Relaxed point defects in MgZnSeS (P3m1)

Each is one defect in a periodic cell, named by the atoms that it adds and removes. Nearby atoms may have rearranged, and its site needn't be the most stable one. Unless it was free, the lattice is the bulk crystal's, which may come from another functional.

W in place of one Zn atom (Mg24S24Se24WZn23, charge +3, atomic moments summing to 0.9 μB), loosely relaxed in r2SCAN:
96
Lattice="0 0 13.0497 12.0515 6.9579 0 0 13.9159 0" pbc="T T T"
S 1.99 5.808 0.712
S 6.012 5.793 0.734
S 10.019 5.8 0.737
S 0 9.291 0.725
S 4.015 9.276 0.748
S 8.023 9.258 0.729
S 2.026 12.766 0.709
S 6.038 12.753 0.728
S 10.058 12.77 0.706
S 4.015 16.218 0.715
S 8.029 16.236 0.748
S 12.036 9.27 0.853
Zn 9.819 5.679 3.014
Zn 5.985 5.78 3.05
Zn 1.999 6.032 2.984
Zn 7.824 9.144 3.002
Zn 0.01 9.319 3.039
Zn 2.209 12.673 2.99
Zn 6.07 12.752 3.043
Zn 10.067 12.969 2.987
Zn 4.216 16.113 2.986
Zn 4.016 9.283 3.068
W 12.033 9.267 3.133
Zn 8.032 16.232 3.068
Se 0.048 0.056 3.858
Se 1.928 3.439 3.913
Se 6.015 3.483 3.941
Se 0.007 6.994 3.941
Se 4.01 6.952 3.938
Se 2.007 10.455 3.93
Se 6.033 10.451 3.936
Se 10.117 10.455 3.86
Se 4.054 13.907 3.944
Se 8.049 13.908 3.932
Se 10.053 17.389 3.94
Se 8.001 6.943 3.961
Mg 4.012 6.96 6.548
Mg 2.01 10.433 6.537
Mg 6.014 10.435 6.545
Mg 8.031 13.92 6.54
Mg 10.035 17.386 6.547
Mg 8.01 6.947 6.576
Mg 0.001 6.973 6.557
Mg 4.03 13.912 6.56
Mg 6.022 17.391 6.55
Mg 2.007 3.478 6.662
Mg 10.026 10.434 6.663
Mg 12.041 20.863 6.665
S -0.001 9.287 7.249
S 2.007 12.761 7.245
S 10.046 12.754 7.243
S 4.01 2.315 7.265
S 1.999 5.797 7.26
S 6.008 5.789 7.263
S 10.032 5.796 7.254
S 4.012 9.275 7.255
S 8.026 9.271 7.26
S 12.04 9.272 7.275
S 6.033 12.75 7.251
S 8.028 16.233 7.254
Zn 2.006 5.813 9.609
Zn 6.01 5.79 9.598
Zn -0.001 9.292 9.582
Zn 4.015 9.276 9.59
Zn 8.014 9.274 9.61
Zn 12.049 9.272 9.634
Zn 2.021 12.745 9.596
Zn 6.035 12.75 9.583
Zn 10.038 12.774 9.592
Zn 4.03 16.235 9.615
Zn 8.031 16.234 9.588
Zn 10.023 19.699 9.604
Se 1.998 3.476 10.436
Se 4.013 6.958 10.427
Se 8.028 6.956 10.411
Se 12.049 6.957 10.43
Se 2.008 10.438 10.421
Se 6.022 10.438 10.426
Se 10.046 10.437 10.429
Se 4.02 13.913 10.402
Se 8.035 13.915 10.419
Se 12.048 13.924 10.4
Se 6.028 17.394 10.429
Se 10.041 17.393 10.426
Mg 2.088 3.526 12.984
Mg 8.002 6.939 12.973
Mg 4.026 6.972 12.999
Mg 2.017 10.422 12.995
Mg 6 10.442 13
Mg 9.929 10.493 12.972
Mg 4.048 13.899 12.963
Mg 8.024 13.934 12.993
Mg 12.05 13.953 12.961
Mg 6.041 17.398 13
Mg 10.031 17.375 13
Mg 12.04 20.749 12.973

W in place of one Zn atom (Mg12S12Se12WZn11, charge +3, atomic moments summing to 0.9 μB), loosely relaxed in HSE06:
48
Lattice="8.0343 0 -6.5249 -4.0172 6.9579 -6.5249 4.0172 6.9579 6.5249" pbc="T T T"
Se 4.066 7.03 -9.167
Se 6.052 3.461 -9.089
Se -0.045 6.943 -9.096
Se 5.95 10.392 -9.117
Mg 5.924 3.528 -6.545
Mg 0.007 6.933 -6.523
Mg 3.99 6.972 -6.379
Mg 2.006 10.443 -6.405
Mg 6.014 10.423 -6.392
S 3.996 2.312 -5.801
S -1.997 5.791 -5.774
S 2.003 5.775 -5.796
S 6.041 5.821 -5.835
S -0.004 9.259 -5.803
S 3.997 9.285 -5.755
S 8.041 9.294 -5.785
S 5.997 12.767 -5.791
S 8.033 2.323 -5.634
Zn 3.829 2.194 -3.529
Zn -1.791 5.695 -3.484
Zn 2.044 5.761 -3.46
Zn 6.058 6.002 -3.536
Zn 0.136 9.194 -3.502
Zn 8.054 9.298 -3.453
Zn 5.797 12.643 -3.498
W 8.023 2.314 -3.353
Zn 3.977 9.277 -3.399
Se 6.107 3.486 -2.666
Se 4.026 6.943 -2.602
Se 0.057 6.954 -2.582
Se 8.043 6.99 -2.577
Se 6.032 10.43 -2.597
Se 1.981 10.451 -2.572
Se 2.028 3.478 -2.55
Mg 2.086 3.541 0.01
Mg 0.023 6.994 -0.011
Mg 4.015 6.979 -0.018
Mg 8 6.953 -0.01
Mg 2.021 10.427 0.014
Mg 5.995 10.431 -0.018
Mg 0 13.801 -0.011
S 6.004 5.802 0.724
S 2.009 5.816 0.751
S 4.018 9.276 0.758
Zn 2.01 5.997 3.041
Zn 5.998 5.767 3.056
Zn 4.055 9.286 3.08
Se 4.034 6.961 3.965

W in place of one Zn atom (Mg12S12Se12WZn11, charge +2, atomic moments summing to 1.8 μB), loosely relaxed in HSE06:
48
Lattice="8.0343 0 -6.5249 -4.0172 6.9579 -6.5249 4.0172 6.9579 6.5249" pbc="T T T"
Se 6.037 3.471 -9.098
Se -0.028 6.96 -9.108
Se 4.02 6.968 -9.137
Se 6.017 10.433 -9.123
Mg 5.957 3.509 -6.535
Mg 0.006 6.933 -6.529
Mg 2.009 10.442 -6.453
Mg 4.004 6.958 -6.437
Mg 6.022 10.433 -6.429
S 4.001 2.318 -5.783
S -2.008 5.794 -5.777
S 2.008 5.777 -5.788
S 6.04 5.808 -5.802
S 0 9.26 -5.801
S 4.006 9.278 -5.775
S 8.038 9.283 -5.786
S 6.008 12.77 -5.791
S 8.033 2.319 -5.68
Zn 3.912 2.268 -3.474
Zn -1.867 5.738 -3.469
Zn 6.061 5.922 -3.483
Zn 0.099 9.234 -3.483
Zn 5.892 12.699 -3.47
W 8.045 2.311 -3.368
Zn 2.025 5.766 -3.449
Zn 3.99 9.277 -3.415
Zn 8.04 9.294 -3.448
Se 2.011 3.476 -2.56
Se 6.049 3.474 -2.611
Se 4.023 6.939 -2.603
Se 0.035 6.965 -2.594
Se 8.038 6.986 -2.576
Se 1.996 10.45 -2.581
Se 6.023 10.435 -2.602
Mg 2.066 3.52 0.001
Mg 0.01 6.978 -0.022
Mg 4.011 6.97 -0.013
Mg 8.007 6.96 0.002
Mg 2.015 10.428 0.007
Mg 6.005 10.427 -0.022
Mg 0.001 13.844 -0.022
S 2 5.808 0.745
S 6.008 5.799 0.732
S 4.015 9.275 0.752
Zn 6.012 5.779 3.067
Zn 1.987 5.918 3.055
Zn 4.037 9.283 3.08
Se 4.018 6.956 3.942

W in place of one Zn atom (Mg12S12Se12WZn11, charge +1, atomic moments summing to 2.6 μB), loosely relaxed in HSE06:
48
Lattice="8.0343 0 -6.5249 -4.0172 6.9579 -6.5249 4.0172 6.9579 6.5249" pbc="T T T"
Se 4.127 6.85 -9.152
Se 6.062 3.429 -9.082
Se 0.027 6.979 -9.117
Se 6.017 10.431 -9.134
Mg 6 3.489 -6.504
Mg 0.014 6.935 -6.532
Mg 4.008 6.933 -6.515
Mg 6.023 10.428 -6.488
S 4.001 2.326 -5.777
S -1.984 5.765 -5.791
S 2.015 5.77 -5.786
S 6.035 5.813 -5.803
S -0.012 9.258 -5.794
S 3.988 9.27 -5.834
S 8.038 9.277 -5.787
S 6.016 12.756 -5.798
S 8.001 2.273 -5.666
Zn -1.857 5.691 -3.468
Zn 6.017 5.973 -3.482
Zn 0.049 9.255 -3.463
Zn 3.977 9.312 -3.464
Zn 6.009 12.746 -3.465
Zn 3.94 2.324 -3.45
Zn 2.035 5.771 -3.439
Zn 8.054 9.297 -3.442
W 7.938 2.295 -3.295
Se 5.938 3.638 -2.595
Se 0.039 6.957 -2.597
Se 3.991 7.008 -2.598
Se 8.031 6.994 -2.574
Se 6.018 10.444 -2.624
Se 1.994 10.462 -2.598
Se 1.995 3.478 -2.539
Mg 2.001 3.474 0.044
Mg 5.993 3.506 0.037
Mg 0.012 6.965 -0.02
Mg 4.008 6.954 -0.007
Mg 8.02 6.966 0.005
Mg 2.02 10.41 -0.016
Mg 6.011 10.423 -0.037
Mg 0.018 13.856 0
S 4.022 9.265 0.745
S 1.998 5.79 0.752
S 6.018 5.814 0.753
Zn 6.042 5.815 3.096
Zn 1.976 5.86 3.084
Zn 4.049 9.263 3.079
Se 4.019 6.947 3.949

W in place of one Zn atom (Mg12S12Se12WZn11), loosely relaxed in HSE06:
48
Lattice="8.0343 0 -6.5249 -4.0172 6.9579 -6.5249 4.0172 6.9579 6.5249" pbc="T T T"
Se 6.038 3.462 -9.116
Se 0.013 6.953 -9.112
Se 4.028 6.971 -9.115
Se 6.053 10.434 -9.12
Mg 6.018 3.472 -6.53
Mg 0.003 6.941 -6.525
Mg 4.021 6.94 -6.511
Mg 2.019 10.425 -6.539
Mg 6.038 10.42 -6.514
S 4.016 2.305 -5.781
S 8.044 2.301 -5.842
S -2.004 5.781 -5.771
S 2.014 5.774 -5.782
S 6.038 5.79 -5.785
S 0.021 9.263 -5.78
S 4.022 9.263 -5.782
S 8.046 9.254 -5.783
S 6.036 12.742 -5.78
W 8.061 2.323 -3.469
Zn 3.996 2.316 -3.43
Zn -2.007 5.781 -3.42
Zn 2.026 5.774 -3.433
Zn 6.048 5.823 -3.434
Zn 0.053 9.289 -3.429
Zn 4.023 9.271 -3.43
Zn 8.053 9.252 -3.434
Zn 6.04 12.755 -3.429
Se 2.019 3.478 -2.568
Se 6.038 3.478 -2.616
Se 0.016 6.95 -2.609
Se 4.028 6.953 -2.588
Se 8.052 6.95 -2.581
Se 2.04 10.439 -2.573
Se 6.041 10.427 -2.603
Mg 2.034 3.473 0.016
Mg 0.01 6.939 -0.03
Mg 4.028 6.944 0.003
Mg 8.046 6.945 0.001
Mg 2.022 10.421 0.015
Mg 6.032 10.42 -0.022
Mg 0.01 13.883 -0.023
S 2.014 5.791 0.746
S 6.039 5.781 0.744
S 4.033 9.264 0.748
Zn 2.026 5.805 3.096
Zn 6.051 5.781 3.092
Zn 4.049 9.287 3.095
Se 4.043 6.955 3.921

W in place of one Zn atom (Mg12S12Se12WZn11, charge -1, atomic moments summing to 3.8 μB), relaxed in HSE06:
48
Lattice="8.0343 0 -6.5249 -4.0172 6.9579 -6.5249 4.0172 6.9579 6.5249" pbc="T T T"
Se 4.033 7.061 -9.163
Se 0.037 6.957 -9.097
Se 5.974 10.397 -9.124
Se 6.026 3.486 -9.036
Mg 4.015 6.943 -6.598
Mg 6.038 10.396 -6.559
Mg 2.02 3.473 -6.528
Mg -0.01 6.945 -6.509
Mg 6.139 3.408 -6.357
Mg 2.039 10.424 -6.416
S 8.223 2.176 -6.146
S 4.02 2.303 -5.792
S -1.982 5.723 -5.758
S 2.016 5.797 -5.785
S 6.01 5.796 -5.786
S 4.046 9.241 -5.755
S 8.047 9.241 -5.759
S 6.04 12.705 -5.776
S 0.036 9.251 -5.721
W 7.744 2.546 -3.812
Zn 4.039 2.311 -3.448
Zn -2.053 5.795 -3.392
Zn 2.035 5.803 -3.431
Zn 6.07 5.808 -3.442
Zn -0.028 9.3 -3.37
Zn 4.035 9.273 -3.411
Zn 8.074 9.278 -3.395
Zn 6.107 12.793 -3.421
Se 2.023 3.487 -2.64
Se 0.007 6.944 -2.587
Se 4.035 6.971 -2.573
Se 8.069 6.951 -2.581
Se 2.028 10.437 -2.574
Se 6.045 10.444 -2.586
Se 5.865 3.584 -2.421
Mg 2.123 3.486 -0.06
Mg 0.032 13.762 -0.079
Mg 0.002 6.917 -0.007
Mg 4.044 6.943 0.014
Mg 8.073 6.944 0.002
Mg 2.03 10.379 0.01
S 2.028 5.782 0.74
S 6.064 5.802 0.776
S 4.04 9.257 0.772
Zn 2.014 5.729 3.102
Zn 6.068 5.8 3.121
Zn 4.003 9.302 3.143
Se 4.027 6.931 3.877

W in place of one Zn atom (Mg12S12Se12WZn11, charge -2, atomic moments summing to 1.8 μB), loosely relaxed in HSE06:
48
Lattice="8.0343 0 -6.5249 -4.0172 6.9579 -6.5249 4.0172 6.9579 6.5249" pbc="T T T"
Se 4 7.07 -9.216
Se 5.999 3.495 -9.093
Se 0.012 6.987 -9.055
Se 5.849 10.434 -9.092
Mg 3.966 7 -6.588
Mg 7.987 0.014 -6.479
Mg 1.93 3.51 -6.5
Mg -0.013 7.023 -6.482
Mg 5.978 10.451 -6.538
Mg 6.06 3.398 -6.416
Mg 2.029 10.501 -6.059
S 3.925 2.258 -6.026
S 5.999 5.816 -5.997
S 8.135 2.308 -5.788
S -2.032 5.802 -5.784
S 1.988 5.835 -5.772
S 8.003 9.293 -5.805
S 5.954 12.764 -5.765
S -0.063 9.32 -5.682
S 4.049 9.254 -5.661
Zn 5.008 1.851 -3.968
Zn 6.94 5.111 -3.945
Zn 0.024 2.412 -3.393
W 7.375 2.601 -3.397
Zn -2.044 5.802 -3.413
Zn 2.069 5.78 -3.363
Zn 8.034 9.292 -3.437
Zn 6.009 12.769 -3.388
Zn 4.01 9.172 -3.296
Zn -0.151 9.324 -3.335
Se 2.08 3.444 -2.694
Se 8.022 6.961 -2.691
Se 4.079 6.895 -2.585
Se -0.014 6.972 -2.635
Se 6.016 10.444 -2.574
Se 1.959 10.479 -2.616
Se 5.723 3.699 -2.024
Mg 2.017 3.514 -0.15
Mg 7.949 6.887 -0.138
Mg -0.002 6.973 -0.081
Mg 3.963 6.972 -0.066
Mg 1.974 10.455 -0.031
S 1.978 5.8 0.759
S 3.946 9.287 0.752
S 5.97 5.92 0.884
Zn 2.03 5.782 3.133
Zn 6.034 5.916 3.211
Se 3.988 7.012 3.988

W in place of one Zn atom (Mg12S12Se12WZn11, charge +4), loosely relaxed in HSE06:
48
Lattice="8.0343 0 -6.5249 -4.0172 6.9579 -6.5249 4.0172 6.9579 6.5249" pbc="T T T"
Se 4.017 7.103 -9.153
Se 5.914 10.379 -9.183
Se 6.038 3.448 -9.084
Se -0.051 6.937 -9.099
Mg 5.891 3.544 -6.553
Mg 0.002 6.923 -6.534
Mg 3.979 6.97 -6.304
Mg 2.016 10.449 -6.337
Mg 6.023 10.427 -6.308
S 3.989 2.308 -5.816
S -1.999 5.789 -5.764
S 1.99 5.765 -5.801
S 6.043 5.823 -5.842
S 0.011 9.239 -5.792
S 8.049 9.291 -5.794
S 5.991 12.777 -5.802
S 4.007 9.285 -5.739
S 8.033 2.328 -5.635
Zn 3.758 2.148 -3.571
Zn 6.034 6.114 -3.578
Zn -1.748 5.646 -3.502
Zn 2.034 5.731 -3.473
Zn 0.26 9.09 -3.514
Zn 8.042 9.308 -3.465
Zn 5.76 12.627 -3.518
W 8.033 2.326 -3.386
Zn 3.981 9.274 -3.381
Se 6.153 3.421 -2.654
Se 0.051 6.913 -2.558
Se 3.997 6.933 -2.603
Se 8.025 6.999 -2.575
Se 6.034 10.434 -2.604
Se 1.986 10.457 -2.565
Se 2.033 3.47 -2.539
Mg 2.145 3.562 0.004
Mg 0.031 6.992 0.002
Mg 4.015 6.988 -0.019
Mg 7.99 6.953 -0.016
Mg 2.03 10.423 0.019
Mg 5.985 10.425 -0.028
Mg 0.007 13.765 -0.017
S 5.998 5.81 0.718
S 2.015 5.822 0.759
S 4.018 9.274 0.768
Zn 5.99 5.764 3.042
Zn 2.025 6.159 3.017
Zn 4.056 9.299 3.084
Se 4.058 6.983 3.978

W in place of one Zn atom (Mg12S12Se12WZn11, charge -4, atomic moments summing to 1.6 μB), relaxed in HSE06:
48
Lattice="8.0343 0 -6.5249 -4.0172 6.9579 -6.5249 4.0172 6.9579 6.5249" pbc="T T T"
Mg 4.188 7.081 -12.746
W 4.505 9.019 -10.522
Zn 2.051 5.844 -9.864
Se 5.993 3.683 -9.284
Se -0.044 6.939 -9.208
Se 3.844 7.037 -8.844
Se 5.854 10.565 -8.828
Mg 5.781 3.652 -6.764
Mg 2.259 10.383 -6.772
Mg 0.116 6.925 -6.636
Mg 4.001 6.998 -6.363
Mg 6.128 10.427 -6.367
S 7.739 2.489 -6.251
S 0.272 9.255 -6.051
S -1.814 5.626 -6.012
S 3.96 2.317 -5.786
S 2.041 5.726 -5.681
S 6.026 5.852 -5.715
S 8.088 9.167 -5.706
S 6.133 12.753 -5.676
S 4.114 9.293 -5.627
Zn -2.201 6.82 -3.967
Zn -0.969 9.01 -3.975
Zn 4.084 2.364 -3.408
Zn 6.148 5.701 -3.373
Zn 1.981 12.615 -3.389
Zn 2.003 5.739 -3.301
Zn 3.954 9.275 -3.292
Zn 8.113 9.309 -3.345
Se 6.293 3.32 -2.837
Se 1.886 10.311 -2.626
Se 2.07 3.427 -2.476
Se 0.087 6.942 -2.537
Se 4.104 6.885 -2.534
Se 8.064 7.001 -2.499
Se 6.017 10.424 -2.524
Mg 2.047 10.282 -0.08
Mg 0.055 6.861 -0.034
Mg 5.953 10.393 0.048
Mg 4.07 6.852 0.058
Mg 8.136 6.926 0.083
Mg 1.983 3.318 0.312
S 6.113 5.701 0.726
S 4.028 9.156 0.829
S 2.059 5.76 0.858
Zn 2.055 5.772 3.234
Zn 3.955 9.3 3.277
Se 4.071 6.946 4.037

W in place of one Zn atom (Mg12S12Se12WZn11, charge -3, atomic moments summing to 2.6 μB), relaxed in HSE06:
48
Lattice="8.0343 0 -6.5249 -4.0172 6.9579 -6.5249 4.0172 6.9579 6.5249" pbc="T T T"
Zn 5.951 5.803 -9.879
Se 3.968 7.072 -9.165
Se 0.009 7.033 -9.066
Se 5.876 10.443 -9.088
Se 5.992 3.498 -9.018
Mg 3.894 7.026 -6.584
Mg 7.979 6.952 -6.558
Mg 1.924 3.524 -6.47
Mg -0.069 7.033 -6.491
Mg 5.948 10.425 -6.526
Mg 7.982 13.846 -6.525
Mg 6.122 3.403 -6.235
Mg 1.995 10.47 -6.187
S 8.271 2.223 -6.029
S 3.906 2.284 -5.998
S 5.909 5.871 -6.006
S 1.924 5.856 -5.754
S 7.985 9.286 -5.765
S 5.942 12.738 -5.765
S -2.044 5.771 -5.743
S -0.063 9.308 -5.637
S 4.011 9.27 -5.636
Zn 6.914 5.041 -3.981
Zn 5.112 1.927 -3.932
W 7.593 2.577 -3.706
Zn 8.045 9.291 -3.38
Zn 6.008 12.791 -3.375
Zn -0.007 2.419 -3.345
Zn 2.056 5.811 -3.348
Zn 3.993 9.195 -3.282
Zn -0.127 9.331 -3.303
Se 2.083 3.462 -2.745
Se 7.986 6.948 -2.681
Se 4.061 6.923 -2.571
Se -0.032 6.979 -2.594
Se 1.965 10.501 -2.563
Se 6.001 10.456 -2.554
Se 5.839 3.636 -2.087
Mg 2.108 3.538 -0.214
Mg 7.954 6.924 -0.118
Mg 3.98 6.985 -0.055
Mg 1.962 10.433 0.013
S 1.985 5.812 0.726
S 3.94 9.287 0.783
S 5.978 5.89 0.865
Zn 1.978 5.785 3.099
Zn 6.048 5.919 3.188
Se 3.973 6.983 3.946

Cr in place of one Mg atom (CrMg11S12Se12Zn12, charge +4, atomic moments summing to 1.8 μB), relaxed in r2SCAN:
48
Lattice="8.0343 0 -6.5249 -4.0172 6.9579 -6.5249 4.0172 6.9579 6.5249" pbc="T T T"
Se 6.013 3.509 -9.163
Se 0.036 6.966 -9.166
Se 6.006 10.409 -9.153
Se 4.024 6.957 -9.038
Mg 5.995 3.485 -6.565
Mg 0.046 7.02 -6.573
Mg 6.078 10.413 -6.562
Mg 2.007 3.493 -6.524
Mg 4.039 6.969 -6.425
S 8.034 2.115 -5.825
S 4.022 2.346 -5.785
S 1.985 5.805 -5.785
S 6.069 5.772 -5.778
S -2.157 5.917 -5.828
S 0.037 9.292 -5.775
S 4.057 9.325 -5.774
S 8.045 9.261 -5.777
S 6.224 12.86 -5.827
Zn 3.973 2.318 -3.483
Zn 9.907 5.738 -3.456
Zn 1.972 5.787 -3.482
Zn 5.989 5.778 -3.477
Zn -0.021 9.248 -3.475
Zn 7.989 9.249 -3.479
Zn 3.981 9.254 -3.475
Zn 7.984 2.257 -3.382
Zn -2.064 5.837 -3.394
Zn 2.077 12.667 -3.433
Zn 6.067 12.762 -3.391
Se 2.027 3.505 -2.572
Se 6.023 3.482 -2.618
Se -0.002 6.948 -2.611
Se 4.023 6.963 -2.596
Se 8.008 6.972 -2.561
Se 2.013 10.41 -2.555
Se 6.028 10.455 -2.623
Mg 2.071 3.483 0.017
Mg 6.054 3.503 0.006
Mg 0.028 6.949 0.001
Mg 4.034 6.959 0.013
Mg 8.029 7.003 0.031
Mg 2.003 10.401 0.028
S 2.03 5.792 0.782
S 6.046 5.816 0.798
S 4.027 9.276 0.791
Zn 4.013 9.355 3.085
Se 4.015 6.965 4.103
Cr 4.04 6.963 6.491

Cr in place of one Mg atom (CrMg11S12Se12Zn12, charge +2, atomic moments summing to 1.9 μB), relaxed in r2SCAN:
48
Lattice="8.0343 0 -6.5249 -4.0172 6.9579 -6.5249 4.0172 6.9579 6.5249" pbc="T T T"
Se 6.006 3.488 -9.167
Se 0.01 6.984 -9.16
Se 6.036 10.419 -9.164
Se 4.02 6.969 -9.048
Mg 5.979 3.467 -6.58
Mg 0.022 7.007 -6.573
Mg 6.053 10.393 -6.577
Mg 4.017 6.955 -6.439
S 8.029 2.112 -5.828
S 4.004 2.33 -5.785
S 1.964 5.79 -5.782
S 6.052 5.759 -5.784
S -2.17 5.906 -5.808
S 0.02 9.284 -5.777
S 4.031 9.314 -5.78
S 8.027 9.256 -5.779
S 6.194 12.837 -5.808
Zn 4.019 2.36 -3.457
Zn 2.018 5.81 -3.452
Zn 6.032 5.794 -3.453
Zn 8.027 2.287 -3.359
Zn 0.023 2.429 -3.427
Zn 0.037 9.269 -3.448
Zn 4.03 9.281 -3.45
Zn 8.006 9.263 -3.449
Zn 2.096 12.685 -3.428
Zn -2.03 5.841 -3.34
Zn 6.066 12.779 -3.34
Se 2.026 3.497 -2.577
Se 6.037 3.479 -2.626
Se 0.004 6.956 -2.624
Se 4.028 6.96 -2.622
Se 8.022 6.965 -2.572
Se 2.019 10.421 -2.567
Se 6.024 10.453 -2.624
Mg 2.056 3.474 -0.004
Mg 6.036 3.489 -0.025
Mg 0.004 6.942 -0.022
Mg 4.019 6.952 -0.037
Mg 8.013 6.994 0
Mg 1.985 10.396 0.006
Mg 6.01 10.436 -0.021
S 2.019 5.789 0.779
S 6.027 5.807 0.783
S 4.007 9.263 0.782
Zn 1.906 5.763 3.093
Se 4.017 6.964 4.115
Cr 4.014 6.94 6.49

Cr in place of one Mg atom (CrMg11S12Se12Zn12, atomic moments summing to 3.3 μB), loosely relaxed in r2SCAN:
48
Lattice="8.0343 0 -6.5249 -4.0172 6.9579 -6.5249 4.0172 6.9579 6.5249" pbc="T T T"
Se 4.025 6.961 -9.152
Se 6.02 3.5 -9.133
Se 0.018 6.973 -9.138
Se 6.031 10.422 -9.132
Mg 6.008 3.478 -6.539
Mg 4.02 6.946 -6.547
Mg 0.021 6.971 -6.546
Mg 6.025 10.422 -6.541
Cr 8.036 13.9 -6.515
S 4 2.329 -5.771
S 8.022 2.34 -5.802
S -1.982 5.788 -5.831
S 2.013 5.794 -5.774
S 6.025 5.795 -5.774
S 0.013 9.28 -5.767
S 4.013 9.265 -5.782
S 8.029 9.266 -5.769
S 5.997 12.745 -5.821
Zn 8.032 2.336 -3.464
Zn -1.997 5.811 -3.482
Zn 6.031 12.768 -3.476
Zn 4.017 2.344 -3.431
Zn 2.018 5.802 -3.432
Zn 6.037 5.804 -3.434
Zn 0.023 9.272 -3.426
Zn 4.037 9.279 -3.444
Zn 8.035 9.284 -3.426
Se 2.015 3.492 -2.575
Se 6.034 3.487 -2.597
Se 0.005 6.951 -2.599
Se 4.027 6.961 -2.598
Se 8.028 6.969 -2.583
Se 2.03 10.424 -2.585
Se 6.027 10.455 -2.603
Mg 2.015 3.48 0.02
Mg 6.03 3.486 -0.001
Mg 0.002 6.948 0
Mg 4.009 6.95 -0.012
Mg 8.005 6.968 0.009
Mg 2.014 10.409 0.009
Mg 6.007 10.434 -0.004
S 2.013 5.804 0.784
S 6.003 5.799 0.783
S 4.022 9.249 0.793
Zn 2.001 5.794 3.128
Zn 6.04 5.791 3.124
Zn 4.022 9.288 3.141
Se 4.021 6.947 4.003

Cr in place of one Mg atom (CrMg11S12Se12Zn12, charge -2, atomic moments summing to 3.3 μB), relaxed in r2SCAN:
48
Lattice="8.0343 0 -6.5249 -4.0172 6.9579 -6.5249 4.0172 6.9579 6.5249" pbc="T T T"
Se 6.056 3.472 -9.104
Se 0.008 6.958 -9.106
Se 4.041 6.965 -9.096
Se 6.035 10.453 -9.096
Mg 6.042 3.445 -6.513
Mg -0.05 6.949 -6.519
Mg 8.017 6.944 -6.525
Mg 4.002 6.956 -6.531
Mg 6.029 10.465 -6.51
S 3.998 2.32 -5.769
S 1.989 5.804 -5.767
S 6.005 5.787 -5.768
S -0.002 9.279 -5.77
S 4.015 9.273 -5.767
S 8.031 9.263 -5.77
S 8.029 2.332 -5.746
S -2.012 5.794 -5.746
S 6.001 12.743 -5.748
Zn 4.028 2.317 -3.412
Zn 8.063 2.323 -3.437
Zn -1.995 5.791 -3.434
Zn 2.01 5.797 -3.412
Zn 6.042 5.797 -3.415
Zn -0.001 9.291 -3.415
Zn 4.028 9.292 -3.414
Zn 8.066 9.281 -3.416
Zn 6.047 12.783 -3.44
Se 2.004 3.468 -2.602
Se 6.04 3.476 -2.585
Se 0.004 6.968 -2.576
Se 4.025 6.962 -2.594
Se 8.062 6.955 -2.606
Se 6.052 10.448 -2.591
Se 2.013 10.462 -2.603
Mg 1.977 3.436 -0.014
Mg 6.025 3.473 -0.009
Mg 4.01 6.951 -0.006
Mg 8.072 6.952 -0.012
Mg 6.016 10.444 -0.01
Mg 1.982 10.481 -0.012
S 1.998 5.777 0.717
S 6.033 5.8 0.714
S 3.996 9.283 0.712
Zn 2.05 5.801 3.07
Zn 6.027 5.833 3.066
Zn 4.023 9.247 3.065
Se 4.028 6.957 3.875
Cr 3.995 6.962 6.455

Cr in place of one Mg atom (CrMg11S12Se12Zn12, charge -1, atomic moments summing to 3.8 μB), relaxed in r2SCAN:
48
Lattice="8.0343 0 -6.5249 -4.0172 6.9579 -6.5249 4.0172 6.9579 6.5249" pbc="T T T"
Se 6.039 3.477 -9.107
Se 0.001 6.963 -9.105
Se 4.028 6.965 -9.089
Se 6.034 10.453 -9.103
Mg 6.046 3.441 -6.51
Mg 2 3.485 -6.522
Mg -0.046 6.95 -6.51
Mg 8.025 6.943 -6.522
Mg 4.011 6.953 -6.518
Mg 2.016 10.434 -6.523
Mg 6.039 10.465 -6.509
S 4.002 2.319 -5.763
S 1.996 5.804 -5.761
S 6.015 5.783 -5.765
S 0.005 9.281 -5.767
S 4.024 9.273 -5.764
S 8.034 9.26 -5.765
S 8.033 2.326 -5.75
S -2.007 5.791 -5.747
S 6.004 12.74 -5.744
Zn 4.022 2.32 -3.417
Zn 8.063 2.318 -3.45
Zn -2.009 5.797 -3.445
Zn 2.007 5.806 -3.418
Zn 6.042 5.793 -3.422
Zn -0.001 9.295 -3.423
Zn 4.024 9.293 -3.422
Zn 8.054 9.277 -3.421
Zn 6.039 12.781 -3.444
Se 1.999 3.478 -2.609
Se 6.037 3.475 -2.585
Se 8.055 6.948 -2.607
Se 0.003 6.971 -2.584
Se 4.026 6.964 -2.597
Se 6.04 10.443 -2.587
Se 2.014 10.46 -2.608
Mg 1.98 3.435 -0.008
Mg 4.013 6.954 0.002
Mg 8.079 6.952 -0.006
Mg 1.983 10.478 -0.005
S 2.004 5.775 0.717
S 6.038 5.803 0.714
S 3.998 9.283 0.715
Zn 2.051 5.805 3.062
Zn 6.023 5.834 3.059
Zn 4.011 9.25 3.06
Se 4.028 6.959 3.872
Cr 3.998 6.95 6.459
